Relaxed crystal structures

La3EuIr2Si6 (P6/mmm), relaxed in r2SCAN:
{"group": "P6/mmm", "cell": {"a": 8.264, "c": 4.374}, "sites": [["La", "3f", 0.5, 0, 0], ["Eu", "1a", 0, 0, 0], ["Ir", "2d", "1/3", "2/3", 0.5], ["Si", "6m", 0.1667, 0.3334, 0.5]]}

LaCr2Si2C (P4/mmm), relaxed in r2SCAN:
{"group": "P4/mmm", "cell": {"a": 4.017, "c": 5.572}, "sites": [["La", "1a", 0, 0, 0], ["Cr", "2e", 0, 0.5, 0.5], ["Si", "2h", 0.5, 0.5, 0.2287], ["C", "1b", 0, 0, 0.5]]}

LaMo2Si2C (P4/mmm), relaxed in r2SCAN:
{"group": "P4/mmm", "cell": {"a": 4.237, "c": 5.477}, "sites": [["La", "1a", 0, 0, 0], ["Mo", "2e", 0, 0.5, 0.5], ["Si", "2h", 0.5, 0.5, 0.225], ["C", "1b", 0, 0, 0.5]]}

LaCr2Si2C (P4/mmm), no spin, relaxed in r2SCAN:
{"group": "P4/mmm", "cell": {"a": 4, "c": 5.435}, "sites": [["La", "1a", 0, 0, 0], ["Cr", "2e", 0, 0.5, 0.5], ["Si", "2h", 0.5, 0.5, 0.2401], ["C", "1b", 0, 0, 0.5]]}

LaRe2Si2C (P4/mmm), no spin, relaxed in r2SCAN:
{"group": "P4/mmm", "cell": {"a": 4.177, "c": 5.396}, "sites": [["La", "1a", 0, 0, 0], ["Re", "2e", 0, 0.5, 0.5], ["Si", "2h", 0.5, 0.5, 0.2258], ["C", "1b", 0, 0, 0.5]]}

LaV2Si2C (P4/mmm), relaxed in r2SCAN:
{"group": "P4/mmm", "cell": {"a": 4.095, "c": 5.579}, "sites": [["La", "1a", 0, 0, 0], ["V", "2e", 0, 0.5, 0.5], ["Si", "2h", 0.5, 0.5, 0.2244], ["C", "1b", 0, 0, 0.5]]}

LaMo2Re2Si2 (Cmmm), relaxed in r2SCAN:
{"group": "Cmmm", "cell": {"a": 4.358, "b": 13.574, "c": 4.274}, "sites": [["La", "2a", 0, 0, 0], ["Re", "4i", 0, 0.3012, 0], ["Mo", "4j", 0, 0.1949, 0.5], ["Si", "4j", 0, 0.4038, 0.5]]}

LaRe2Ru2Si2 (Cmmm), no spin, relaxed in r2SCAN:
{"group": "Cmmm", "cell": {"a": 4.07, "b": 14.153, "c": 4.083}, "sites": [["La", "2a", 0, 0, 0], ["Re", "4i", 0, 0.3019, 0], ["Ru", "4j", 0, 0.1875, 0.5], ["Si", "4j", 0, 0.4082, 0.5]]}

LaTa2Si2C (P4/mmm), relaxed in r2SCAN:
{"group": "P4/mmm", "cell": {"a": 4.297, "c": 5.71}, "sites": [["La", "1a", 0, 0, 0], ["Ta", "2e", 0, 0.5, 0.5], ["Si", "2h", 0.5, 0.5, 0.213], ["C", "1b", 0, 0, 0.5]]}
